Relaxed structures from a DFT study of Mn on Mo's site at the top of the slip by 1/2[11-1] on (112) in Mo (Im-3m)

They can include metastable forms and reference structures, such as a clean host or a free molecule. Learned potentials proposed many of the starting structures, and made any amorphous part.

A guest at one site (MnMo101, net moment 3.1 μB), relaxed in r2SCAN with the slip held:
102
Lattice="0 -8.9119 0 8.1861 4.4559 0 0.6458 -2.228 22.0509" pbc="T T T"
Mn 0.911 -6.683 0.542
Mo 3.656 -6.684 0.545
Mo 0.909 -2.228 0.544
Mo 3.639 -2.228 0.542
Mo 6.349 -2.228 0.543
Mo 6.366 2.228 0.548
Mo 4.539 -4.456 1.833
Mo 1.818 -4.439 1.837
Mo 7.286 -4.43 1.816
Mo 1.819 -0.017 1.837
Mo 4.538 0 1.832
Mo 7.287 -0.025 1.816
Mo 2.71 -6.683 3.088
Mo 2.734 -2.228 3.119
Mo 5.456 -2.228 3.115
Mo 8.186 -2.228 3.132
Mo 5.474 2.228 3.111
Mo 8.184 2.228 3.117
Mo 0.909 -8.914 4.404
Mo 0.91 -4.454 4.404
Mo 3.64 -4.459 4.405
Mo 6.365 -4.459 4.404
Mo 3.641 0.004 4.405
Mo 6.365 0.003 4.403
Mo 1.822 -6.684 5.692
Mo 4.542 -6.684 5.683
Mo 1.82 -2.228 5.687
Mo 4.55 -2.228 5.687
Mo 7.276 -2.228 5.691
Mo 7.277 2.228 5.691
Mo 2.729 -4.457 6.962
Mo 5.458 -4.455 6.962
Mo 8.186 -4.455 6.961
Mo 2.729 0 6.963
Mo 5.458 0 6.962
Mo 8.185 -0.001 6.96
Mo 0.91 -6.684 8.249
Mo 6.366 2.227 8.248
Mo 3.641 -6.683 8.25
Mo 0.909 -2.228 8.251
Mo 3.637 -2.228 8.251
Mo 6.366 -2.228 8.253
Mo 1.819 -8.911 9.531
Mo 1.818 -4.456 9.532
Mo 4.547 -4.457 9.532
Mo 7.277 -4.456 9.534
Mo 4.549 -0.001 9.535
Mo 7.276 0.001 9.533
Mo 1.554 -6.683 11.038
Mo 4.282 -6.683 11.038
Mo 1.558 -2.228 11.037
Mo 4.285 -2.229 11.036
Mo 7.011 -2.228 11.038
Mo 7.014 2.226 11.037
Mo 2.465 -8.913 12.316
Mo 2.464 -4.455 12.318
Mo 5.194 -4.456 12.318
Mo 7.923 -4.457 12.318
Mo 5.192 -0.001 12.32
Mo 7.923 0.001 12.318
Mo 0.646 -6.684 13.608
Mo 3.374 -6.684 13.606
Mo 6.104 -6.684 13.606
Mo 0.645 -2.227 13.608
Mo 3.375 -2.229 13.606
Mo 6.104 -2.228 13.606
Mo 1.556 -8.912 14.88
Mo 1.555 -4.456 14.879
Mo 4.285 -4.456 14.88
Mo 7.011 -4.456 14.879
Mo 4.284 0 14.877
Mo 7.012 0 14.879
Mo 2.466 -6.684 16.168
Mo 5.192 -6.684 16.166
Mo 2.466 -2.228 16.168
Mo 5.192 -2.228 16.167
Mo 7.923 -2.229 16.166
Mo 7.923 2.229 16.165
Mo 0.642 -8.912 17.452
Mo 3.374 -8.912 17.454
Mo 0.646 -4.456 17.458
Mo 3.374 -4.456 17.454
Mo 6.109 -4.456 17.462
Mo 6.102 0 17.458
Mo 1.556 -6.682 18.742
Mo 4.286 -6.681 18.742
Mo 7.01 -6.68 18.741
Mo 1.555 -2.23 18.743
Mo 4.286 -2.231 18.742
Mo 7.011 -2.232 18.74
Mo 2.466 -8.912 20.009
Mo 2.468 -4.455 20.027
Mo 5.179 -4.456 20.034
Mo 5.194 0 20.029
Mo 7.916 0 20.026
Mo 7.939 -4.456 20.056
Mo 0.647 -6.666 21.304
Mo 3.365 -6.709 21.326
Mo 6.112 -6.684 21.31
Mo 0.647 -2.245 21.304
Mo 3.364 -2.203 21.326
Mo 6.112 -2.228 21.31

A guest at one site (MnMo101, net moment 3.2 μB), relaxed in r2SCAN with the slip held:
102
Lattice="0 -8.9119 0 8.1861 4.4559 0 0.6458 -2.228 22.0509" pbc="T T T"
Mo 0.91 -6.685 0.549
Mo 3.638 -6.684 0.547
Mo 0.91 -2.228 0.547
Mo 3.637 -2.228 0.547
Mo 6.367 -2.228 0.546
Mo 6.368 2.229 0.547
Mo 1.819 -4.456 1.835
Mo 4.55 -4.456 1.836
Mo 7.275 -4.456 1.835
Mo 1.82 -0.001 1.837
Mo 4.547 0 1.834
Mo 7.276 0.001 1.836
Mo 2.729 -6.685 3.125
Mo 2.73 -2.227 3.125
Mo 5.457 -2.227 3.125
Mo 8.186 -2.228 3.123
Mo 5.456 2.227 3.126
Mo 8.186 2.229 3.124
Mo 0.907 -8.912 4.411
Mo 0.91 -4.456 4.414
Mo 3.637 -4.456 4.409
Mo 6.371 -4.456 4.42
Mo 3.638 0 4.412
Mo 6.367 0 4.413
Mo 1.818 -6.682 5.702
Mo 4.549 -6.683 5.701
Mo 1.818 -2.23 5.703
Mo 4.549 -2.229 5.702
Mo 7.276 -2.234 5.699
Mo 7.277 2.234 5.699
Mo 2.729 -4.456 6.97
Mo 5.435 -4.456 6.972
Mo 8.201 -4.456 6.994
Mo 2.734 0 6.971
Mo 5.462 0 6.974
Mo 8.183 0 6.965
Mo 0.913 -6.672 8.268
Mo 3.624 -6.711 8.279
Mo 0.916 -2.24 8.267
Mo 3.624 -2.201 8.278
Mo 6.377 -2.235 8.255
Mo 6.376 2.235 8.255
Mn 1.839 -8.912 9.491
Mo 1.821 -4.456 9.532
Mo 4.535 -4.455 9.536
Mo 7.217 -4.46 9.537
Mo 4.618 0.003 9.531
Mo 7.258 0 9.542
Mo 1.545 -6.705 11.005
Mo 4.289 -6.66 11.046
Mo 1.539 -2.208 11.005
Mo 4.284 -2.25 11.046
Mo 7.024 -2.234 11.034
Mo 7.023 2.233 11.037
Mo 2.46 -8.911 12.263
Mo 2.466 -4.456 12.318
Mo 5.195 -4.456 12.319
Mo 7.918 -4.456 12.33
Mo 5.182 -0.001 12.3
Mo 7.94 0 12.308
Mo 0.649 -6.685 13.594
Mo 3.372 -6.685 13.597
Mo 6.103 -6.69 13.606
Mo 0.648 -2.227 13.596
Mo 3.372 -2.227 13.597
Mo 6.103 -2.222 13.604
Mo 1.558 -8.912 14.867
Mo 1.556 -4.456 14.87
Mo 4.286 -4.456 14.873
Mo 7.013 -4.455 14.875
Mo 4.278 0 14.859
Mo 7.013 0 14.867
Mo 2.464 -6.684 16.157
Mo 5.193 -6.685 16.159
Mo 2.464 -2.228 16.158
Mo 5.193 -2.227 16.158
Mo 7.923 -2.228 16.16
Mo 7.923 2.228 16.161
Mo 0.647 -8.912 17.446
Mo 3.374 -8.912 17.447
Mo 0.645 -4.456 17.446
Mo 3.374 -4.456 17.447
Mo 6.103 -0.001 17.446
Mo 6.103 -4.456 17.451
Mo 1.555 -6.684 18.737
Mo 4.284 -6.685 18.736
Mo 7.013 -6.684 18.738
Mo 1.555 -2.228 18.737
Mo 4.284 -2.228 18.737
Mo 7.013 -2.228 18.737
Mo 2.465 -8.911 20.024
Mo 2.465 -4.456 20.025
Mo 5.193 -4.457 20.023
Mo 7.923 -4.456 20.026
Mo 5.194 0 20.024
Mo 7.922 0 20.025
Mo 0.646 -6.684 21.31
Mo 3.375 -6.684 21.311
Mo 6.102 -6.684 21.311
Mo 0.647 -2.228 21.312
Mo 3.374 -2.228 21.311
Mo 6.104 -2.228 21.312

A guest at one site (MnMo101, net moment 3 μB), relaxed in r2SCAN with the slip held:
102
Lattice="0 -8.9119 0 8.1861 4.4559 0 0.6458 -2.228 22.0509" pbc="T T T"
Mo 0.91 -6.685 0.55
Mo 3.64 -6.684 0.544
Mo 0.908 -2.228 0.547
Mo 3.64 -2.228 0.548
Mo 6.364 -2.228 0.546
Mo 6.368 2.229 0.548
Mo 1.821 -4.457 1.836
Mo 4.545 -4.457 1.834
Mo 7.277 -4.455 1.834
Mo 1.821 0.001 1.837
Mo 4.546 0.002 1.835
Mo 7.277 0 1.834
Mo 2.725 -6.684 3.128
Mo 2.728 -2.228 3.122
Mo 5.465 -2.228 3.129
Mo 8.181 -2.228 3.116
Mo 5.456 2.228 3.125
Mo 8.189 2.228 3.126
Mo 0.909 -8.915 4.411
Mo 0.909 -4.453 4.411
Mo 3.641 -4.452 4.408
Mo 6.365 -4.452 4.409
Mo 3.641 -0.006 4.409
Mo 6.364 -0.003 4.409
Mo 1.823 -6.684 5.675
Mo 4.549 -6.684 5.699
Mo 1.82 -2.228 5.699
Mo 4.533 -2.228 5.698
Mo 7.296 -2.228 5.723
Mo 7.266 2.228 5.695
Mo 2.723 -4.481 6.976
Mo 5.462 -4.455 6.964
Mo 8.188 -4.466 6.968
Mo 2.722 0.026 6.976
Mo 5.463 -0.001 6.964
Mo 8.187 0.009 6.966
Mo 6.341 -2.228 8.244
Mn 0.901 -6.683 8.263
Mo 3.651 -6.684 8.264
Mo 0.916 -2.228 8.258
Mo 3.644 -2.228 8.253
Mo 6.378 2.227 8.261
Mo 1.838 -8.933 9.545
Mo 4.528 -4.454 9.539
Mo 1.831 -4.433 9.542
Mo 7.282 -4.416 9.509
Mo 4.529 -0.003 9.538
Mo 7.279 -0.041 9.512
Mo 1.576 -6.682 10.986
Mo 4.287 -6.685 11.042
Mo 4.275 -2.228 11.035
Mo 7.002 -2.23 11.042
Mo 7.024 2.229 11.014
Mo 1.54 -2.228 11.054
Mo 2.462 -8.906 12.31
Mo 2.462 -4.463 12.31
Mo 5.194 -4.46 12.322
Mo 7.923 -4.45 12.311
Mo 5.197 0.004 12.322
Mo 7.923 -0.004 12.311
Mo 0.648 -6.684 13.595
Mo 3.371 -6.685 13.596
Mo 6.109 -6.683 13.598
Mo 0.646 -2.228 13.604
Mo 3.372 -2.228 13.605
Mo 6.101 -2.227 13.603
Mo 1.554 -8.909 14.873
Mo 1.553 -4.458 14.872
Mo 4.285 -4.456 14.874
Mo 7.014 -4.456 14.875
Mo 4.284 0.001 14.873
Mo 7.013 -0.002 14.877
Mo 2.465 -6.683 16.16
Mo 5.193 -6.684 16.159
Mo 2.465 -2.227 16.16
Mo 5.193 -2.229 16.161
Mo 7.923 -2.227 16.158
Mo 7.922 2.228 16.16
Mo 0.646 -8.912 17.449
Mo 3.374 -4.456 17.45
Mo 6.103 0 17.45
Mo 3.375 -8.913 17.451
Mo 0.646 -4.456 17.45
Mo 6.103 -4.455 17.45
Mo 1.555 -6.684 18.737
Mo 4.285 -6.684 18.738
Mo 7.012 -6.684 18.739
Mo 1.555 -2.228 18.737
Mo 4.285 -2.228 18.738
Mo 7.013 -2.227 18.739
Mo 2.465 -8.912 20.024
Mo 2.465 -4.456 20.025
Mo 5.192 -4.456 20.025
Mo 7.924 -4.456 20.026
Mo 5.193 0 20.027
Mo 7.922 0 20.025
Mo 0.646 -6.684 21.313
Mo 3.373 -6.684 21.31
Mo 6.105 -6.683 21.31
Mo 0.646 -2.227 21.312
Mo 3.373 -2.228 21.31
Mo 6.104 -2.228 21.31

A guest at one site (MnMo101, net moment 2.9 μB), relaxed in r2SCAN with the slip held:
102
Lattice="0 -8.9119 0 8.1861 4.4559 0 0.6458 -2.228 22.0509" pbc="T T T"
Mo 0.91 -6.684 0.548
Mo 3.639 -6.684 0.55
Mo 0.91 -2.228 0.548
Mo 3.639 -2.228 0.55
Mo 6.366 -2.228 0.548
Mo 6.366 2.228 0.547
Mo 1.819 -4.456 1.838
Mo 4.548 -4.457 1.834
Mo 7.282 -4.456 1.843
Mo 1.816 0.001 1.831
Mo 4.547 0 1.835
Mo 7.275 0 1.839
Mo 2.729 -6.682 3.123
Mo 2.729 -2.23 3.123
Mo 5.46 -2.231 3.122
Mo 8.184 -2.231 3.121
Mo 5.459 2.231 3.122
Mo 8.184 2.231 3.121
Mo 0.923 -8.913 4.435
Mo 0.904 -4.456 4.409
Mo 3.641 -4.456 4.409
Mo 6.352 -4.456 4.414
Mo 3.641 0 4.388
Mo 6.368 0 4.412
Mo 1.82 -6.666 5.685
Mo 4.54 -6.708 5.708
Mo 1.822 -2.244 5.686
Mo 4.539 -2.205 5.708
Mo 7.283 -2.23 5.694
Mo 7.282 2.229 5.694
Mo 2.734 -4.456 6.969
Mo 5.454 -4.456 6.969
Mo 8.168 -4.456 6.956
Mn 2.724 0 6.955
Mo 5.474 0 6.965
Mo 8.19 0 6.973
Mo 0.921 -6.708 8.233
Mo 0.918 -2.204 8.233
Mo 3.634 -6.677 8.259
Mo 3.636 -2.235 8.261
Mo 6.36 -2.225 8.257
Mo 6.361 2.225 8.257
Mo 1.799 -8.914 9.537
Mo 1.834 -4.456 9.533
Mo 4.572 -4.457 9.538
Mo 7.288 -4.453 9.531
Mo 4.492 0 9.491
Mo 7.302 0.001 9.532
Mo 1.553 -6.689 11.03
Mo 4.292 -6.696 11.031
Mo 1.557 -2.225 11.031
Mo 4.289 -2.217 11.031
Mo 7.008 -2.232 11.037
Mo 7.005 2.236 11.038
Mo 2.462 -8.912 12.318
Mo 2.468 -4.457 12.311
Mo 5.19 -4.455 12.321
Mo 7.924 -4.456 12.317
Mo 5.193 0.001 12.306
Mo 7.924 -0.001 12.312
Mo 0.645 -6.683 13.604
Mo 3.374 -6.685 13.601
Mo 6.104 -6.685 13.605
Mo 0.645 -2.229 13.603
Mo 3.375 -2.226 13.601
Mo 6.103 -2.227 13.604
Mo 1.555 -8.912 14.875
Mo 1.557 -4.456 14.874
Mo 4.285 -4.456 14.876
Mo 7.012 -4.456 14.875
Mo 4.284 0 14.876
Mo 7.012 0 14.873
Mo 2.464 -6.683 16.162
Mo 5.193 -6.684 16.162
Mo 2.464 -2.229 16.162
Mo 5.194 -2.228 16.163
Mo 7.923 -2.228 16.163
Mo 7.923 2.228 16.163
Mo 0.645 -8.912 17.452
Mo 3.374 -8.911 17.452
Mo 0.645 -4.456 17.45
Mo 3.374 -4.456 17.451
Mo 6.103 -4.456 17.451
Mo 6.104 0 17.451
Mo 1.555 -6.684 18.739
Mo 4.285 -6.684 18.739
Mo 7.012 -6.685 18.739
Mo 1.556 -2.227 18.74
Mo 4.284 -2.228 18.738
Mo 7.012 -2.228 18.74
Mo 2.465 -8.913 20.028
Mo 2.465 -4.455 20.026
Mo 5.193 -4.457 20.025
Mo 7.923 -4.456 20.026
Mo 5.193 0 20.026
Mo 7.923 0.001 20.026
Mo 0.646 -6.683 21.313
Mo 3.374 -6.684 21.313
Mo 6.104 -6.684 21.314
Mo 0.644 -2.228 21.312
Mo 3.374 -2.228 21.315
Mo 6.104 -2.228 21.312

A guest at one site (MnMo101, net moment 3 μB), relaxed in r2SCAN with the slip held:
102
Lattice="0 -8.9119 0 8.1861 4.4559 0 0.6458 -2.228 22.0509" pbc="T T T"
Mo 3.629 -6.684 0.545
Mo 0.909 -2.211 0.55
Mo 3.63 -2.228 0.546
Mo 6.376 -2.202 0.529
Mo 6.377 2.203 0.529
Mo 0.909 -6.701 0.55
Mo 1.802 -4.456 1.8
Mo 4.564 -4.456 1.824
Mo 7.274 -4.456 1.83
Mo 1.825 0 1.83
Mo 4.547 0 1.828
Mo 7.276 -0.001 1.844
Mo 2.731 -6.68 3.117
Mo 2.731 -2.232 3.117
Mo 5.456 -2.231 3.116
Mo 8.185 -2.23 3.115
Mo 5.455 2.231 3.115
Mo 8.186 2.23 3.115
Mo 0.91 -8.912 4.401
Mo 0.912 -4.456 4.406
Mo 3.633 -4.455 4.396
Mo 6.367 -4.456 4.405
Mo 3.64 0 4.401
Mo 6.368 0.001 4.405
Mo 1.819 -6.683 5.691
Mo 4.548 -6.684 5.691
Mo 1.819 -2.229 5.691
Mo 4.549 -2.228 5.691
Mo 7.276 -2.228 5.689
Mo 7.276 2.228 5.689
Mo 2.73 -4.457 6.962
Mo 5.457 -4.456 6.96
Mo 8.186 -4.456 6.962
Mo 2.729 0 6.963
Mo 5.457 0 6.964
Mo 8.185 0 6.961
Mo 0.909 -6.683 8.25
Mo 3.638 -6.683 8.253
Mo 0.911 -2.229 8.25
Mo 3.637 -2.229 8.253
Mo 6.367 -2.228 8.254
Mo 6.367 2.229 8.254
Mo 1.82 -8.912 9.532
Mo 1.817 -4.456 9.532
Mo 4.547 -4.456 9.533
Mo 7.277 -4.458 9.533
Mo 4.549 0 9.532
Mo 7.277 0.001 9.534
Mo 1.555 -6.685 11.036
Mo 4.283 -6.684 11.038
Mo 1.555 -2.226 11.037
Mo 4.285 -2.228 11.037
Mo 7.015 -2.228 11.038
Mo 7.012 2.228 11.039
Mo 2.465 -8.913 12.317
Mo 2.465 -4.455 12.316
Mo 5.195 -4.455 12.317
Mo 7.921 -4.455 12.32
Mo 5.193 0 12.317
Mo 7.923 0 12.32
Mo 0.647 -6.684 13.609
Mo 3.375 -6.684 13.606
Mo 6.103 -6.684 13.608
Mo 0.645 -2.228 13.608
Mo 3.375 -2.228 13.61
Mo 6.101 -2.227 13.608
Mo 1.556 -8.912 14.881
Mo 1.556 -4.456 14.881
Mo 4.283 -4.456 14.879
Mo 7.013 -4.455 14.879
Mo 4.283 0 14.879
Mo 7.013 -0.001 14.88
Mo 2.464 -6.685 16.166
Mo 5.192 -6.684 16.169
Mo 2.465 -2.228 16.166
Mo 5.199 -2.228 16.175
Mo 7.92 -2.228 16.164
Mo 7.921 2.229 16.17
Mo 0.646 -8.914 17.455
Mo 3.376 -8.915 17.455
Mo 0.647 -4.454 17.455
Mo 3.376 -4.453 17.454
Mo 6.101 -4.452 17.453
Mo 6.101 -0.004 17.453
Mo 1.556 -6.683 18.726
Mo 4.285 -6.684 18.742
Mo 7.007 -6.684 18.74
Mo 1.558 -2.227 18.74
Mo 4.268 -2.228 18.747
Mo 7.03 -2.228 18.77
Mo 2.455 -8.887 20.041
Mo 2.456 -4.482 20.042
Mo 5.202 -4.456 20.024
Mo 7.923 -4.472 20.021
Mo 5.202 0 20.025
Mo 7.923 0.017 20.02
Mn 0.646 -6.684 21.311
Mo 3.392 -6.684 21.311
Mo 6.102 -6.684 21.315
Mo 0.646 -2.228 21.311
Mo 3.376 -2.228 21.307
Mo 6.086 -2.228 21.31
